Relaxed structures: Fm-3m ThO2(110) on R-3c AlF3(10-14)

3 cells of ThO2(110) on 2 of AlF3(10-14), with [1-1-2] along [20-2-1]; the film is strained by +1.2% and −0.9% in the plane and +0.1% along its normal. The learned potential PET-MAD placed the film on the substrate, for up to three pairs of terminations. DFT then relaxed up to 6 Å on each side of the interface, with the rest of the substrate held and the rest of the film rigid, and the same atoms of each slab alone.

The interface (32 Al, 96 F, 60 O and 30 Th atoms), relaxed in r2SCAN+rVV10:
218
Lattice="0 6.9255 0 -9.5902 0 0 0 0 53.76" pbc="T T F"
F -7.95 1.26 6.814
F -3.155 1.26 6.814
F -6.472 4.708 6.793
F -1.677 4.708 6.793
Al -7.239 1.037 8.283
Al -2.444 1.037 8.283
Al -7.151 4.495 8.279
Al -2.356 4.495 8.279
F -6.693 2.757 8.383
F -1.898 2.757 8.383
F -7.683 6.22 8.381
F -2.888 6.22 8.381
F -5.718 0.62 9.142
F -0.922 0.62 9.142
F -8.667 4.078 9.142
F -3.872 4.078 9.142
F -6.195 4.795 9.742
F -1.4 4.795 9.742
F -8.187 1.332 9.751
F -3.392 1.332 9.751
Al -4.818 0.869 10.709
Al -0.022 0.869 10.709
F -5.299 2.608 10.73
F -0.504 2.608 10.73
Al -9.569 4.331 10.707
Al -4.774 4.331 10.707
F -9.09 6.071 10.729
F -4.295 6.071 10.729
F -6.269 0.449 11.674
F -1.473 0.449 11.674
F -8.12 3.911 11.676
F -3.325 3.911 11.676
F -8.658 1.129 12.226
F -3.863 1.129 12.226
F -5.729 4.591 12.224
F -0.934 4.591 12.224
Al -7.193 0.713 13.203
Al -2.398 0.713 13.203
F -6.708 2.445 13.203
F -1.913 2.445 13.203
Al -7.193 4.176 13.203
Al -2.398 4.176 13.203
F -7.677 5.907 13.203
F -2.882 5.907 13.203
F -5.752 0.306 14.198
F -0.957 0.306 14.198
F -8.634 3.769 14.198
F -3.839 3.769 14.198
F -8.149 0.977 14.702
F -3.354 0.977 14.702
F -6.236 4.44 14.702
F -1.441 4.44 14.702
Al -4.795 0.571 15.697
Al 0 0.571 15.697
F -5.28 2.302 15.697
F -0.484 2.302 15.697
Al -4.795 4.033 15.697
Al 0 4.033 15.697
F -9.106 5.765 15.697
F -4.311 5.765 15.697
F -6.236 0.164 16.692
F -1.441 0.164 16.692
F -8.149 3.627 16.692
F -3.354 3.627 16.692
F -8.634 0.835 17.197
F -3.839 0.835 17.197
F -5.752 4.298 17.197
F -0.957 4.298 17.197
Al -7.193 0.428 18.192
Al -2.398 0.428 18.192
F -6.708 2.159 18.192
F -1.913 2.159 18.192
Al -7.193 3.891 18.192
Al -2.398 3.891 18.192
F -7.677 5.622 18.192
F -2.882 5.622 18.192
F -5.752 0.021 19.187
F -0.957 0.021 19.187
F -8.634 3.484 19.187
F -3.839 3.484 19.187
F -8.149 0.692 19.691
F -3.354 0.692 19.691
F -6.236 4.155 19.691
F -1.441 4.155 19.691
Al -4.795 0.285 20.686
Al 0 0.285 20.686
F -5.28 2.017 20.686
F -0.484 2.017 20.686
Al -4.795 3.748 20.686
Al 0 3.748 20.686
F -9.106 5.479 20.686
F -4.311 5.479 20.686
F -6.276 6.799 21.63
F -1.47 6.808 21.642
F -3.366 3.319 21.671
F -8.127 3.386 21.725
F -8.659 0.544 22.222
F -3.884 0.565 22.195
F -5.705 4.035 22.213
F -0.987 4.003 22.187
Al -2.434 0.135 23.134
Al -7.178 0.15 23.147
F -1.941 1.857 23.144
F -2.946 5.342 23.131
F -6.675 1.869 23.188
Al -2.464 3.596 23.203
F -7.629 5.345 23.24
Al -7.075 3.624 23.256
F -5.68 6.689 24.044
F -0.979 6.513 24.068
F -8.528 3.19 24.184
F -3.852 3.233 24.218
F -8.088 0.36 24.738
F -3.275 0.412 24.705
F -1.414 3.916 24.657
F -6.168 3.833 24.825
F -0.547 1.685 25.307
Al -9.583 3.39 25.548
Al -4.811 6.922 25.537
Al -0.042 6.879 25.472
F -9.161 5.146 25.715
F -4.157 5.31 25.71
F -5.019 1.697 25.883
Al -4.684 3.523 26.032
F -2.986 3.174 26.541
F -6.144 6.567 26.562
F -8.768 2.865 26.924
F -0.743 6.908 26.994
O -5.227 3.818 27.678
Th -3.135 3.646 28.942
O -0.84 3.627 28.944
Th -6.406 6.033 28.946
O -7.176 1.322 29.007
O -2.336 1.428 29.031
Th -0.001 1.372 29.019
O -8.679 6.07 29.021
O -4.098 5.863 29.054
O -7.042 4.683 30.721
Th -3.201 0.172 30.777
O -4.116 2.582 30.754
Th -9.58 4.81 30.763
O -5.63 0.162 30.912
O -0.784 0.186 30.878
Th -6.452 2.389 30.901
O -8.829 2.488 30.901
O -2.371 4.809 30.883
O -7.216 1.305 32.838
O -2.446 1.337 32.806
Th -3.202 3.642 32.834
O -8.768 5.906 32.799
Th -6.39 5.898 32.847
O -4.008 5.913 32.846
Th -0.04 1.319 32.856
O -5.625 3.606 32.864
O -0.817 3.614 32.855
O -0.809 0.149 34.804
O -5.619 0.156 34.805
Th -3.213 0.152 34.805
O -8.816 2.464 34.805
Th -6.41 2.461 34.805
O -4.006 2.458 34.804
O -7.202 4.766 34.804
O -2.422 4.773 34.805
Th -0.017 4.769 34.805
O -7.202 1.303 36.782
O -2.422 1.31 36.783
Th -0.017 1.307 36.783
O -5.619 3.619 36.783
Th -3.213 3.615 36.783
O -0.809 3.612 36.782
O -8.816 5.927 36.783
Th -6.41 5.924 36.783
O -4.006 5.92 36.782
O -0.809 0.149 38.76
O -5.619 0.156 38.761
Th -3.213 0.152 38.76
O -8.816 2.464 38.761
Th -6.41 2.461 38.76
O -4.006 2.458 38.76
O -7.202 4.766 38.76
O -2.422 4.773 38.761
Th -0.017 4.769 38.76
O -7.202 1.303 40.738
O -2.422 1.31 40.739
Th -0.017 1.307 40.738
O -5.619 3.619 40.739
Th -3.213 3.615 40.738
O -0.809 3.612 40.738
O -8.816 5.927 40.739
Th -6.41 5.924 40.738
O -4.006 5.92 40.738
O -0.816 0.149 42.709
O -5.617 0.153 42.707
Th -3.213 0.152 42.687
O -8.814 2.462 42.707
Th -6.41 2.461 42.687
O -4.013 2.458 42.709
O -7.21 4.766 42.709
O -2.421 4.771 42.707
Th -0.017 4.769 42.687
O -7.193 1.314 44.682
O -2.436 1.292 44.68
O -5.633 3.601 44.68
O -0.799 3.623 44.682
O -8.83 5.909 44.68
O -3.996 5.931 44.682
Th -0.018 1.306 44.81
Th -3.214 3.614 44.81
Th -6.411 5.923 44.81
Th -3.213 0.148 46.475
Th -6.409 2.457 46.475
Th -0.016 4.765 46.475
O -0.867 0.082 46.585
O -5.572 0.22 46.584
O -4.064 2.39 46.585
O -8.769 2.529 46.584
O -7.26 4.699 46.585
O -2.375 4.837 46.584

The strained slab of Fm-3m ThO2(110) alone (60 O and 30 Th atoms), relaxed in r2SCAN+rVV10:
90
Lattice="0 6.9255 0 -9.5902 0 0 0 0 30.72" pbc="T T F"
O -4.061 0.319 6.535
O -8.945 0.461 6.535
O -0.864 2.628 6.535
O -5.749 2.769 6.535
O -7.257 4.937 6.535
O -2.552 5.078 6.535
Th -1.708 0.39 6.638
Th -8.101 2.699 6.638
Th -4.905 5.007 6.638
Th -4.905 1.545 8.354
O -2.494 1.536 8.445
O -7.316 1.553 8.446
O -8.888 3.845 8.445
O -4.119 3.862 8.446
Th -1.708 3.853 8.354
Th -8.102 6.162 8.354
O -5.691 6.153 8.445
O -0.922 6.17 8.446
O -8.898 0.393 10.42
O -4.109 0.388 10.421
O -5.701 2.701 10.42
O -0.912 2.697 10.421
O -7.306 5.005 10.421
O -2.504 5.01 10.42
Th -1.708 0.391 10.452
Th -8.102 2.699 10.452
Th -4.905 5.008 10.452
O -7.31 1.541 12.392
Th -4.905 1.545 12.393
O -2.5 1.548 12.393
O -4.113 3.85 12.392
O -8.893 3.857 12.393
Th -1.708 3.853 12.393
Th -8.102 6.162 12.393
O -5.697 6.165 12.393
O -0.916 6.158 12.392
O -8.893 0.394 14.371
O -4.113 0.387 14.37
Th -1.708 0.39 14.371
Th -8.102 2.699 14.371
O -5.697 2.702 14.371
O -0.916 2.695 14.37
O -7.31 5.004 14.37
Th -4.905 5.007 14.371
O -2.5 5.011 14.371
O -7.31 1.541 16.348
Th -4.905 1.545 16.348
O -2.5 1.548 16.349
O -4.113 3.85 16.348
O -8.893 3.857 16.349
Th -1.708 3.853 16.348
Th -8.102 6.162 16.348
O -5.697 6.165 16.349
O -0.916 6.158 16.348
O -8.893 0.394 18.326
O -4.113 0.387 18.326
Th -1.708 0.39 18.326
Th -8.102 2.699 18.326
O -5.697 2.702 18.326
O -0.916 2.695 18.326
O -7.31 5.004 18.326
Th -4.905 5.007 18.326
O -2.5 5.011 18.326
O -7.303 1.542 20.297
Th -4.905 1.544 20.275
O -2.501 1.546 20.295
O -8.895 3.854 20.295
O -4.106 3.85 20.297
Th -1.709 3.853 20.275
Th -8.102 6.161 20.275
O -5.698 6.163 20.295
O -0.909 6.159 20.297
O -8.879 0.376 22.268
O -4.123 0.398 22.27
O -5.682 2.684 22.268
O -0.926 2.706 22.27
O -7.319 5.015 22.27
O -2.486 4.993 22.268
Th -1.708 0.389 22.398
Th -8.101 2.698 22.398
Th -4.904 5.006 22.398
Th -4.906 1.54 24.063
Th -1.709 3.849 24.063
Th -8.103 6.157 24.063
O -7.252 1.474 24.172
O -2.547 1.613 24.172
O -4.055 3.782 24.172
O -8.94 3.921 24.172
O -0.858 6.091 24.172
O -5.743 6.23 24.172

The interface (32 Al, 96 F, 60 O and 30 Th atoms), relaxed in r2SCAN+rVV10:
218
Lattice="0 6.9255 0 -9.5902 0 0 0 0 53.76" pbc="T T F"
F -7.52 1.108 6.712
F -2.725 1.108 6.712
F -6.388 4.782 6.949
F -1.593 4.782 6.949
Al -7.21 1 8.323
Al -2.415 1 8.323
F -6.756 2.754 8.443
F -1.961 2.754 8.443
Al -7.179 4.502 8.38
Al -2.384 4.502 8.38
F -7.77 6.205 8.463
F -2.975 6.205 8.463
F -5.715 0.606 9.218
F -0.92 0.606 9.218
F -8.71 4.073 9.217
F -3.915 4.073 9.217
F -8.21 1.327 9.77
F -3.415 1.327 9.77
F -6.23 4.785 9.849
F -1.435 4.785 9.849
Al -4.813 0.862 10.782
Al -0.018 0.862 10.782
F -5.307 2.594 10.801
F -0.512 2.594 10.801
Al -9.578 4.321 10.793
Al -4.783 4.321 10.793
F -9.1 6.06 10.815
F -4.305 6.06 10.815
F -6.276 0.455 11.75
F -1.481 0.455 11.75
F -8.109 3.909 11.751
F -3.314 3.909 11.751
F -8.633 1.135 12.28
F -3.838 1.135 12.28
F -5.738 4.587 12.306
F -0.943 4.587 12.306
Al -7.193 0.713 13.286
Al -2.398 0.713 13.286
F -6.708 2.445 13.286
F -1.913 2.445 13.286
Al -7.193 4.176 13.286
Al -2.398 4.176 13.286
F -7.677 5.907 13.286
F -2.882 5.907 13.286
F -5.752 0.306 14.281
F -0.957 0.306 14.281
F -8.634 3.769 14.281
F -3.839 3.769 14.281
F -8.149 0.977 14.785
F -3.354 0.977 14.785
F -6.236 4.44 14.785
F -1.441 4.44 14.785
Al -4.795 0.571 15.78
Al 0 0.571 15.78
F -5.28 2.302 15.78
F -0.484 2.302 15.78
Al -4.795 4.033 15.78
Al 0 4.033 15.78
F -9.106 5.765 15.78
F -4.311 5.765 15.78
F -6.236 0.164 16.776
F -1.441 0.164 16.776
F -8.149 3.627 16.776
F -3.354 3.627 16.776
F -8.634 0.835 17.28
F -3.839 0.835 17.28
F -5.752 4.298 17.28
F -0.957 4.298 17.28
Al -7.193 0.428 18.275
Al -2.398 0.428 18.275
F -6.708 2.159 18.275
F -1.913 2.159 18.275
Al -7.193 3.891 18.275
Al -2.398 3.891 18.275
F -7.677 5.622 18.275
F -2.882 5.622 18.275
F -5.752 0.021 19.27
F -0.957 0.021 19.27
F -8.634 3.484 19.27
F -3.839 3.484 19.27
F -8.149 0.692 19.774
F -3.354 0.692 19.774
F -6.236 4.155 19.774
F -1.441 4.155 19.774
Al -4.795 0.285 20.769
Al 0 0.285 20.769
F -5.28 2.017 20.769
F -0.484 2.017 20.769
Al -4.795 3.748 20.769
Al 0 3.748 20.769
F -9.106 5.479 20.769
F -4.311 5.479 20.769
F -8.106 3.339 21.711
F -3.325 3.344 21.726
F -1.43 6.778 21.746
F -6.257 6.843 21.811
F -3.808 0.531 22.271
F -8.681 0.564 22.292
F -5.728 3.997 22.306
F -0.911 4.025 22.279
F -1.849 1.878 23.21
Al -7.208 3.605 23.231
Al -2.361 3.593 23.218
F -2.852 5.318 23.23
Al -2.327 0.132 23.282
Al -7.315 0.15 23.338
F -6.76 1.873 23.327
F -7.716 5.32 23.276
F -3.817 3.039 24.147
F -8.707 3.214 24.124
F -5.862 6.648 24.267
F -0.944 6.695 24.303
F -3.377 0.454 24.735
F -6.299 3.817 24.821
F -1.525 3.859 24.792
F -8.223 0.357 24.906
F -4.246 5.152 25.385
Al -4.752 3.418 25.55
Al -9.578 3.449 25.619
Al -4.801 6.856 25.626
F -5.229 1.687 25.792
F -0.643 1.838 25.793
F -9.374 5.151 25.964
Al -0.115 0.051 26.112
F -8.249 3.091 26.644
F -1.811 6.627 26.623
F -5.611 6.337 27.004
F -4.048 3.449 27.07
O -9.161 0.346 27.756
O -3.954 0.166 29.026
Th -1.657 0.182 29.022
Th -7.978 2.569 29.028
O -0.696 2.402 29.137
O -5.705 2.608 29.102
O -7.208 4.783 29.09
Th -4.791 4.835 29.099
O -2.458 4.889 29.109
O -7.341 1.217 30.803
Th -4.803 1.347 30.843
O -0.674 6.044 30.835
Th -1.592 3.636 30.859
O -2.42 1.346 30.966
O -8.753 3.622 30.995
O -4.009 3.647 30.958
Th -7.928 5.848 30.986
O -5.553 5.948 30.984
O -8.756 0.141 32.946
O -3.975 0.15 32.936
Th -1.589 0.178 32.914
Th -7.992 2.433 32.929
O -5.614 2.443 32.881
O -0.783 2.45 32.927
O -7.165 4.766 32.922
Th -4.75 4.78 32.938
O -2.345 4.799 32.889
O -7.178 1.301 34.886
Th -4.773 1.305 34.887
O -2.368 1.308 34.887
O -8.761 3.617 34.887
O -3.981 3.61 34.886
Th -1.577 3.613 34.887
Th -7.97 5.922 34.887
O -5.565 5.925 34.887
O -0.784 5.918 34.886
O -3.981 0.147 36.864
O -8.761 0.154 36.865
Th -1.577 0.15 36.864
Th -7.97 2.459 36.864
O -5.565 2.462 36.865
O -0.784 2.455 36.864
O -7.178 4.764 36.864
Th -4.773 4.768 36.864
O -2.368 4.771 36.865
O -7.178 1.301 38.842
Th -4.773 1.305 38.842
O -2.368 1.308 38.842
O -8.761 3.617 38.842
O -3.981 3.61 38.842
Th -1.577 3.613 38.842
Th -7.97 5.922 38.842
O -5.565 5.925 38.842
O -0.784 5.918 38.842
O -3.981 0.147 40.819
O -8.761 0.154 40.82
Th -1.577 0.15 40.82
Th -7.97 2.459 40.82
O -5.565 2.462 40.82
O -0.784 2.455 40.819
O -7.178 4.764 40.819
Th -4.773 4.768 40.82
O -2.368 4.771 40.82
O -7.171 1.302 42.791
Th -4.773 1.304 42.769
O -2.369 1.306 42.789
O -8.763 3.614 42.789
O -3.974 3.61 42.791
Th -1.577 3.613 42.769
Th -7.97 5.921 42.769
O -5.566 5.923 42.789
O -0.777 5.919 42.791
O -8.747 0.136 44.762
O -3.991 0.158 44.763
O -5.55 2.444 44.762
O -0.794 2.466 44.763
O -7.187 4.775 44.763
O -2.354 4.753 44.762
Th -1.576 0.149 44.892
Th -7.969 2.458 44.892
Th -4.772 4.766 44.892
Th -4.774 1.3 46.557
Th -1.577 3.609 46.557
Th -7.971 5.918 46.557
O -7.12 1.234 46.666
O -2.415 1.373 46.666
O -3.923 3.542 46.666
O -8.808 3.681 46.666
O -0.726 5.851 46.666
O -5.611 5.99 46.666

The interface (32 Al, 96 F, 60 O and 30 Th atoms), relaxed in r2SCAN+rVV10:
218
Lattice="0 6.9255 0 -9.5902 0 0 0 0 53.76" pbc="T T F"
F -6.761 4.644 6.6
F -1.966 4.644 6.6
F -7.792 1.222 6.664
F -2.997 1.222 6.664
Al -7.208 1.036 8.187
Al -2.413 1.036 8.187
Al -7.195 4.487 8.172
Al -2.4 4.487 8.172
F -6.686 2.762 8.305
F -1.89 2.762 8.305
F -7.676 6.228 8.308
F -2.881 6.228 8.308
F -5.689 0.614 9.037
F -0.893 0.614 9.037
F -8.694 4.067 9.039
F -3.899 4.067 9.039
F -8.18 1.339 9.645
F -3.385 1.339 9.645
F -6.201 4.794 9.618
F -1.406 4.794 9.618
Al -4.806 0.865 10.606
Al -0.011 0.865 10.606
F -5.294 2.599 10.636
F -0.499 2.599 10.636
Al -9.583 4.33 10.601
Al -4.788 4.33 10.601
F -9.085 6.067 10.624
F -4.29 6.067 10.624
F -6.263 0.437 11.569
F -1.468 0.437 11.569
F -8.127 3.915 11.576
F -3.332 3.915 11.576
F -8.654 1.125 12.12
F -3.859 1.125 12.12
F -5.745 4.593 12.111
F -0.95 4.593 12.111
Al -7.193 0.713 13.098
Al -2.398 0.713 13.098
F -6.708 2.445 13.098
F -1.913 2.445 13.098
Al -7.193 4.176 13.098
Al -2.398 4.176 13.098
F -7.677 5.907 13.098
F -2.882 5.907 13.098
F -5.752 0.306 14.093
F -0.957 0.306 14.093
F -8.634 3.769 14.093
F -3.839 3.769 14.093
F -8.149 0.977 14.597
F -3.354 0.977 14.597
F -6.236 4.44 14.597
F -1.441 4.44 14.597
Al -4.795 0.571 15.592
Al 0 0.571 15.592
F -5.28 2.302 15.592
F -0.484 2.302 15.592
Al -4.795 4.033 15.592
Al 0 4.033 15.592
F -9.106 5.765 15.592
F -4.311 5.765 15.592
F -6.236 0.164 16.587
F -1.441 0.164 16.587
F -8.149 3.627 16.587
F -3.354 3.627 16.587
F -8.634 0.835 17.091
F -3.839 0.835 17.091
F -5.752 4.298 17.091
F -0.957 4.298 17.091
Al -7.193 0.428 18.086
Al -2.398 0.428 18.086
F -6.708 2.159 18.086
F -1.913 2.159 18.086
Al -7.193 3.891 18.086
Al -2.398 3.891 18.086
F -7.677 5.622 18.086
F -2.882 5.622 18.086
F -5.752 0.021 19.082
F -0.957 0.021 19.082
F -8.634 3.484 19.082
F -3.839 3.484 19.082
F -8.149 0.692 19.586
F -3.354 0.692 19.586
F -6.236 4.155 19.586
F -1.441 4.155 19.586
Al -4.795 0.285 20.581
Al 0 0.285 20.581
F -5.28 2.017 20.581
F -0.484 2.017 20.581
Al -4.795 3.748 20.581
Al 0 3.748 20.581
F -9.106 5.479 20.581
F -4.311 5.479 20.581
F -6.253 6.803 21.53
F -8.194 3.34 21.644
F -3.379 3.325 21.59
F -1.404 6.81 21.634
F -8.623 0.563 22.076
F -3.827 0.553 22.093
F -5.77 4.019 22.081
F -0.982 4.017 22.061
Al -7.163 0.153 23.031
Al -2.377 0.15 23.131
F -6.7 1.898 23.072
F -1.902 1.882 23.088
Al -7.208 3.622 23.123
Al -2.425 3.615 23.064
F -7.685 5.351 23.073
F -2.894 5.357 23.051
F -5.685 6.693 23.968
F -3.791 3.203 24.161
F -0.965 6.651 24.223
F -8.563 3.242 24.283
F -8.04 0.412 24.543
F -1.461 3.933 24.505
F -6.224 3.921 24.587
F -3.294 0.431 24.657
F -0.441 1.732 25.509
F -4.11 5.235 25.476
Al -4.824 6.917 25.499
Al -9.389 0.047 25.585
Al -0.193 3.51 25.624
Al -4.838 3.572 25.604
F -5.03 1.775 25.67
F -9.172 5.195 25.669
F -5.924 6.508 26.649
F -1.057 3.606 27.037
F -8.736 0.308 27.075
F -5.313 3.815 27.157
O -2.573 5.158 29.425
O -5.724 0.507 29.489
O -0.889 0.664 29.463
O -8.896 2.809 29.459
O -4.001 2.917 29.499
O -7.26 5.266 29.501
Th -8.075 0.576 29.596
Th -1.688 2.893 29.589
Th -4.914 5.181 29.569
Th -4.882 1.723 31.322
Th -8.085 4.041 31.319
Th -1.708 6.36 31.304
O -7.293 1.733 31.42
O -2.472 1.733 31.428
O -5.674 4.041 31.388
O -0.909 4.047 31.383
O -4.105 6.333 31.398
O -8.892 6.364 31.404
Th -8.092 0.58 33.406
O -5.685 0.571 33.379
O -0.899 0.58 33.381
O -8.892 2.889 33.374
O -4.099 2.892 33.378
Th -1.697 2.887 33.408
O -7.293 5.196 33.367
Th -4.889 5.196 33.403
O -2.491 5.193 33.371
O -7.298 1.737 35.348
Th -4.893 1.734 35.347
O -2.488 1.73 35.347
Th -8.089 4.042 35.347
O -5.685 4.039 35.347
O -0.904 4.045 35.348
O -8.882 6.347 35.347
O -4.101 6.354 35.348
Th -1.696 6.351 35.347
Th -8.089 0.579 37.325
O -5.685 0.576 37.325
O -0.904 0.583 37.325
O -8.882 2.884 37.325
O -4.101 2.891 37.325
Th -1.696 2.888 37.325
O -7.298 5.2 37.325
Th -4.893 5.196 37.325
O -2.488 5.193 37.325
O -7.298 1.737 39.303
Th -4.893 1.734 39.303
O -2.488 1.73 39.303
Th -8.089 4.042 39.303
O -5.685 4.039 39.303
O -0.904 4.045 39.303
O -8.882 6.347 39.303
O -4.101 6.354 39.303
Th -1.696 6.351 39.303
Th -8.089 0.579 41.281
O -5.685 0.576 41.28
O -0.904 0.583 41.281
O -8.882 2.884 41.28
O -4.101 2.891 41.281
Th -1.696 2.888 41.281
O -7.298 5.2 41.281
Th -4.893 5.196 41.281
O -2.488 5.193 41.28
O -7.296 1.735 43.25
Th -4.893 1.733 43.229
Th -8.089 4.042 43.229
O -0.903 4.043 43.25
O -4.1 6.352 43.25
Th -1.696 6.35 43.229
O -2.495 1.73 43.252
O -5.692 4.039 43.252
O -8.889 6.348 43.252
O -5.675 0.587 45.224
O -0.919 0.565 45.223
O -8.872 2.895 45.224
O -4.116 2.873 45.223
O -7.312 5.182 45.223
O -2.478 5.204 45.224
Th -8.09 0.578 45.353
Th -1.697 2.887 45.353
Th -4.893 5.195 45.353
Th -4.892 1.729 47.018
Th -8.088 4.038 47.018
Th -1.695 6.346 47.018
O -2.546 1.663 47.127
O -7.251 1.802 47.126
O -5.743 3.971 47.127
O -0.858 4.11 47.126
O -8.94 6.28 47.127
O -4.054 6.419 47.126
